Relaxed structures: Pna21 ZnCl2(010) on R-3m CdCl2(0001)

2 cells of ZnCl2(010) on 6 of CdCl2(0001), with [100] along [10-10]; the film is strained by +4.5% and −4.9% in the plane and +0.0% along its normal. The learned potential PET-MAD placed the film on the substrate, for up to three pairs of terminations. DFT then relaxed up to 6 Å on each side of the interface, with the rest of the substrate held and the rest of the film rigid, and the same atoms of each slab alone.

The interface (24 Cd, 88 Cl and 20 Zn atoms), relaxed in r2SCAN+rVV10:
132
Lattice="0 6.6513 0 -11.5204 0 0 0 0 56" pbc="T T F"
Cl -9.603 1.107 7.469
Cl -5.763 1.107 7.469
Cl -1.923 1.107 7.469
Cl -7.683 4.432 7.469
Cl -3.843 4.432 7.469
Cl -0.003 4.432 7.469
Cd -9.602 3.325 8.912
Cd -5.762 3.325 8.912
Cd -1.922 3.325 8.912
Cd -7.682 6.651 8.912
Cd -3.842 6.651 8.912
Cd -0.002 6.651 8.912
Cl -7.683 2.217 10.348
Cl -3.843 2.217 10.348
Cl -0.003 2.217 10.348
Cl -9.603 5.542 10.348
Cl -5.763 5.542 10.348
Cl -1.923 5.542 10.348
Cl -7.68 0 13.31
Cl -3.84 0 13.31
Cl 0 0 13.31
Cl -9.6 3.326 13.31
Cl -5.76 3.326 13.31
Cl -1.92 3.326 13.31
Cd -7.68 2.217 14.749
Cd -3.84 2.217 14.749
Cd 0 2.217 14.749
Cd -9.6 5.543 14.749
Cd -5.76 5.543 14.749
Cd -1.92 5.543 14.749
Cl -9.6 1.109 16.188
Cl -5.76 1.109 16.188
Cl -1.92 1.109 16.188
Cl -7.68 4.434 16.188
Cl -3.84 4.434 16.188
Cl 0 4.434 16.188
Cl -7.68 2.217 19.102
Cl -3.84 2.217 19.102
Cl 0 2.217 19.102
Cl -9.6 5.543 19.102
Cl -5.76 5.543 19.102
Cl -1.92 5.543 19.102
Cd -9.6 1.109 20.541
Cd -5.76 1.109 20.541
Cd -1.92 1.109 20.541
Cd -7.68 4.434 20.541
Cd -3.84 4.434 20.541
Cd 0 4.434 20.541
Cl -7.68 0 21.98
Cl -3.84 0 21.98
Cl 0 0 21.98
Cl -9.6 3.326 21.98
Cl -5.76 3.326 21.98
Cl -1.92 3.326 21.98
Cl -5.756 1.096 24.902
Cl -7.713 4.438 24.912
Cl -3.8 4.443 24.895
Cl -9.618 1.105 24.976
Cl -1.888 1.106 24.951
Cl -11.51 4.423 24.973
Cd -5.74 3.324 26.278
Cd -3.832 0.009 26.354
Cd -9.594 3.33 26.405
Cd -1.928 3.331 26.38
Cd -11.516 6.641 26.418
Cd -7.674 6.637 26.368
Cl -5.743 5.498 27.73
Cl -7.643 2.224 27.761
Cl -3.84 2.229 27.788
Cl -1.931 5.558 27.832
Cl -0.022 2.222 27.869
Cl -9.59 5.537 27.858
Cl -5.741 0.761 30.536
Cl -9.397 1.616 30.679
Cl -0.873 4.232 30.997
Cl -7.051 4.331 30.961
Zn -7.19 2.175 31.485
Zn -11.272 2.371 31.464
Cl -1.233 1.024 32.461
Zn -6.184 5.882 32.464
Cl -3.938 5.469 32.802
Zn -0.486 5.564 32.845
Cl -9.75 5.467 32.904
Cl -7.157 1.07 33.46
Cl -6.764 4.541 34.538
Cl -4.006 2.34 34.767
Zn -3.468 4.546 34.811
Cl -1.163 4.667 34.786
Cl -9.902 2.475 34.879
Zn -8.96 4.582 34.882
Zn -9.12 1.227 36.63
Zn -3.36 1.227 36.63
Cl -6.851 1.319 36.681
Cl -1.091 1.319 36.681
Cl -9.795 5.713 36.67
Cl -4.035 5.713 36.67
Cl -9.731 2.277 38.553
Cl -3.971 2.277 38.553
Zn -6.241 2.365 38.605
Zn -0.48 2.365 38.605
Cl -6.914 4.53 38.562
Cl -1.154 4.53 38.562
Cl -6.916 1.205 40.435
Cl -1.156 1.205 40.435
Cl -9.733 5.601 40.446
Cl -3.973 5.601 40.446
Zn -6.243 5.691 40.393
Zn -0.483 5.691 40.393
Cl -9.796 2.389 42.331
Cl -4.035 2.389 42.331
Cl -6.851 4.645 42.319
Cl -1.091 4.645 42.319
Zn -9.12 4.554 42.369
Zn -3.36 4.554 42.369
Zn -9.095 1.227 44.15
Zn -3.335 1.227 44.15
Cl -6.832 1.335 44.204
Cl -1.072 1.335 44.204
Cl -9.8 5.718 44.202
Cl -4.039 5.718 44.202
Cl -9.708 2.221 46.099
Cl -3.948 2.221 46.099
Zn -6.22 2.364 46.156
Zn -0.46 2.364 46.156
Cl -6.969 4.487 46.192
Cl -1.208 4.487 46.192
Zn -11.516 5.776 47.598
Zn -5.756 5.776 47.598
Cl -6.859 1.053 47.904
Cl -1.099 1.053 47.904
Cl -9.741 5.135 48.531
Cl -3.981 5.135 48.531

The strained slab of Pna21 ZnCl2(010) alone (40 Cl and 20 Zn atoms), relaxed in r2SCAN+rVV10:
60
Lattice="0 6.6513 0 -11.5204 0 0 0 0 32" pbc="T T F"
Cl -5.867 0.632 6.935
Cl -9.46 1.671 7.152
Cl -7.02 4.246 7.488
Cl -0.871 4.192 7.666
Zn -7.211 2.087 7.966
Zn -11.221 2.367 8.216
Zn -6.173 5.825 8.959
Cl -1.187 1.039 9.213
Cl -3.921 5.492 9.338
Cl -9.733 5.475 9.463
Zn -0.47 5.555 9.489
Cl -7.119 1.03 9.957
Cl -6.738 4.521 11.073
Cl -4.011 2.338 11.3
Zn -3.483 4.543 11.345
Cl -9.876 2.479 11.395
Zn -8.923 4.589 11.433
Cl -1.17 4.625 11.395
Zn -9.12 1.227 13.164
Zn -3.36 1.227 13.164
Cl -6.851 1.319 13.214
Cl -1.091 1.319 13.214
Cl -9.795 5.713 13.203
Cl -4.035 5.713 13.203
Cl -9.731 2.277 15.086
Cl -3.971 2.277 15.086
Zn -6.241 2.365 15.138
Zn -0.48 2.365 15.138
Cl -6.914 4.53 15.096
Cl -1.154 4.53 15.096
Zn -6.243 5.691 16.927
Zn -0.483 5.691 16.927
Cl -6.916 1.205 16.969
Cl -1.156 1.205 16.969
Cl -9.733 5.601 16.98
Cl -3.973 5.601 16.98
Cl -9.796 2.389 18.865
Cl -4.035 2.389 18.865
Zn -9.12 4.554 18.902
Cl -6.851 4.645 18.853
Zn -3.36 4.554 18.902
Cl -1.091 4.645 18.853
Zn -9.095 1.227 20.683
Zn -3.335 1.227 20.683
Cl -6.832 1.335 20.737
Cl -1.072 1.335 20.737
Cl -9.8 5.718 20.735
Cl -4.039 5.718 20.735
Cl -9.708 2.221 22.633
Cl -3.948 2.221 22.633
Zn -6.22 2.364 22.689
Zn -0.46 2.364 22.689
Cl -6.969 4.487 22.726
Cl -1.208 4.487 22.726
Zn -11.516 5.776 24.132
Zn -5.756 5.776 24.132
Cl -6.859 1.053 24.437
Cl -1.099 1.053 24.437
Cl -9.741 5.135 25.065
Cl -3.981 5.135 25.065

The interface (24 Cd, 88 Cl and 20 Zn atoms), relaxed in r2SCAN+rVV10:
132
Lattice="0 6.6513 0 -11.5204 0 0 0 0 53.76" pbc="T T F"
Cl -9.603 1.107 6.554
Cl -5.763 1.107 6.554
Cl -1.923 1.107 6.554
Cl -7.683 4.432 6.554
Cl -3.843 4.432 6.554
Cl -0.003 4.432 6.554
Cd -9.602 3.325 7.997
Cd -5.762 3.325 7.997
Cd -1.922 3.325 7.997
Cd -7.682 6.651 7.997
Cd -3.842 6.651 7.997
Cd -0.002 6.651 7.997
Cl -7.683 2.217 9.433
Cl -3.843 2.217 9.433
Cl -0.003 2.217 9.433
Cl -9.603 5.542 9.433
Cl -5.763 5.542 9.433
Cl -1.923 5.542 9.433
Cl -7.68 0 12.395
Cl -3.84 0 12.395
Cl 0 0 12.395
Cl -9.6 3.326 12.395
Cl -5.76 3.326 12.395
Cl -1.92 3.326 12.395
Cd -7.68 2.217 13.834
Cd -3.84 2.217 13.834
Cd 0 2.217 13.834
Cd -9.6 5.543 13.834
Cd -5.76 5.543 13.834
Cd -1.92 5.543 13.834
Cl -9.6 1.109 15.274
Cl -5.76 1.109 15.274
Cl -1.92 1.109 15.274
Cl -7.68 4.434 15.274
Cl -3.84 4.434 15.274
Cl 0 4.434 15.274
Cl -7.68 2.217 18.187
Cl -3.84 2.217 18.187
Cl 0 2.217 18.187
Cl -9.6 5.543 18.187
Cl -5.76 5.543 18.187
Cl -1.92 5.543 18.187
Cd -9.6 1.109 19.626
Cd -5.76 1.109 19.626
Cd -1.92 1.109 19.626
Cd -7.68 4.434 19.626
Cd -3.84 4.434 19.626
Cd 0 4.434 19.626
Cl -7.68 0 21.066
Cl -3.84 0 21.066
Cl 0 0 21.066
Cl -9.6 3.326 21.066
Cl -5.76 3.326 21.066
Cl -1.92 3.326 21.066
Cl -9.625 1.025 23.978
Cl -7.669 4.39 23.975
Cl -0.049 4.419 23.986
Cl -5.737 1.055 24.061
Cl -1.968 1.06 24.069
Cl -3.854 4.426 24.061
Cd -9.626 3.271 25.334
Cd -7.699 6.587 25.433
Cd -5.778 3.29 25.456
Cd -1.931 3.303 25.461
Cd -0.018 6.605 25.477
Cd -3.853 6.614 25.58
Cl -11.508 2.188 26.848
Cl -7.736 2.153 26.83
Cl -9.609 5.43 26.847
Cl -3.852 2.24 26.936
Cl -5.811 5.483 26.932
Cl -1.913 5.503 26.959
Cl -9.999 0.596 29.836
Cl -4.286 0.421 29.932
Cl -1.345 3.003 29.942
Cl -6.981 3.09 29.973
Zn -9.052 2.37 30.433
Zn -3.377 2.23 30.498
Cl -9.854 4.008 31.753
Zn -0.598 4 31.844
Cl -4.063 3.889 31.873
Zn -6.316 4.057 31.92
Cl -7.079 6.185 31.939
Cl -1.311 6.156 31.899
Zn -6.347 0.704 33.731
Zn -0.583 0.653 33.703
Cl -1.259 2.824 33.684
Cl -7.071 2.853 33.708
Cl -9.836 0.612 33.782
Cl -4.076 0.627 33.789
Cl -9.896 4.065 35.678
Cl -4.136 4.065 35.678
Zn -9.22 6.231 35.715
Zn -3.46 6.231 35.715
Cl -6.951 6.322 35.666
Cl -1.191 6.322 35.666
Cl -9.895 0.738 37.547
Cl -4.135 0.738 37.547
Zn -9.22 2.903 37.507
Zn -3.46 2.903 37.507
Cl -6.952 2.996 37.558
Cl -1.191 2.996 37.558
Cl -9.832 3.953 39.43
Cl -4.071 3.953 39.43
Cl -7.014 6.206 39.44
Cl -1.254 6.206 39.44
Zn -6.341 4.041 39.482
Zn -0.581 4.041 39.482
Cl -9.834 0.626 41.324
Cl -4.073 0.626 41.324
Zn -6.343 0.716 41.27
Zn -0.583 0.716 41.27
Cl -7.016 2.881 41.313
Cl -1.256 2.881 41.313
Cl -6.957 6.334 43.208
Cl -1.197 6.334 43.208
Cl -9.931 4.124 43.299
Cl -4.17 4.124 43.299
Zn -9.225 6.283 43.273
Zn -3.465 6.283 43.273
Cl -9.948 0.791 45.075
Cl -4.188 0.791 45.075
Zn -9.228 2.942 45.124
Zn -3.468 2.942 45.124
Cl -6.967 3.033 45.172
Cl -1.206 3.033 45.172
Zn -6.231 4.689 46.518
Zn -0.471 4.689 46.518
Cl -9.939 3.938 47.047
Cl -4.179 3.938 47.047
Cl -7.162 6.437 47.206
Cl -1.402 6.437 47.206

The strained slab of Pna21 ZnCl2(010) alone (40 Cl and 20 Zn atoms), relaxed in r2SCAN+rVV10:
60
Lattice="0 6.6513 0 -11.5204 0 0 0 0 30.72" pbc="T T F"
Cl -10.04 0.531 6.678
Cl -4.281 0.53 6.678
Cl -7.055 2.997 6.819
Cl -1.298 2.997 6.819
Zn -9.107 2.277 7.372
Zn -3.349 2.276 7.372
Cl -9.851 3.928 8.705
Cl -4.09 3.928 8.706
Zn -6.355 4.002 8.73
Zn -0.596 4.002 8.731
Cl -7.076 6.151 8.777
Cl -1.318 6.15 8.778
Cl -9.838 0.611 10.642
Cl -4.076 0.611 10.642
Zn -6.344 0.659 10.571
Zn -0.586 0.659 10.571
Cl -7.048 2.82 10.558
Cl -1.29 2.819 10.558
Cl -9.896 4.065 12.54
Cl -4.136 4.065 12.54
Cl -6.951 6.322 12.528
Cl -1.191 6.322 12.528
Zn -9.22 6.231 12.578
Zn -3.46 6.231 12.578
Cl -9.895 0.738 14.41
Cl -4.135 0.738 14.41
Zn -9.22 2.903 14.37
Zn -3.46 2.903 14.37
Cl -6.952 2.996 14.421
Cl -1.191 2.996 14.421
Cl -9.832 3.953 16.293
Zn -6.341 4.041 16.345
Cl -4.071 3.953 16.293
Zn -0.581 4.041 16.345
Cl -7.014 6.206 16.302
Cl -1.254 6.206 16.302
Zn -6.343 0.716 18.133
Zn -0.583 0.716 18.133
Cl -9.834 0.626 18.186
Cl -4.073 0.626 18.186
Cl -7.016 2.881 18.175
Cl -1.256 2.881 18.175
Zn -9.225 6.283 20.135
Cl -6.957 6.334 20.07
Zn -3.465 6.283 20.135
Cl -1.197 6.334 20.07
Cl -9.931 4.124 20.161
Cl -4.17 4.124 20.161
Cl -9.948 0.791 21.937
Cl -4.188 0.791 21.937
Zn -9.228 2.942 21.986
Zn -3.468 2.942 21.986
Cl -6.967 3.033 22.034
Cl -1.206 3.033 22.034
Zn -6.231 4.689 23.381
Zn -0.471 4.689 23.381
Cl -9.939 3.938 23.91
Cl -4.179 3.938 23.91
Cl -7.162 6.437 24.068
Cl -1.402 6.437 24.068
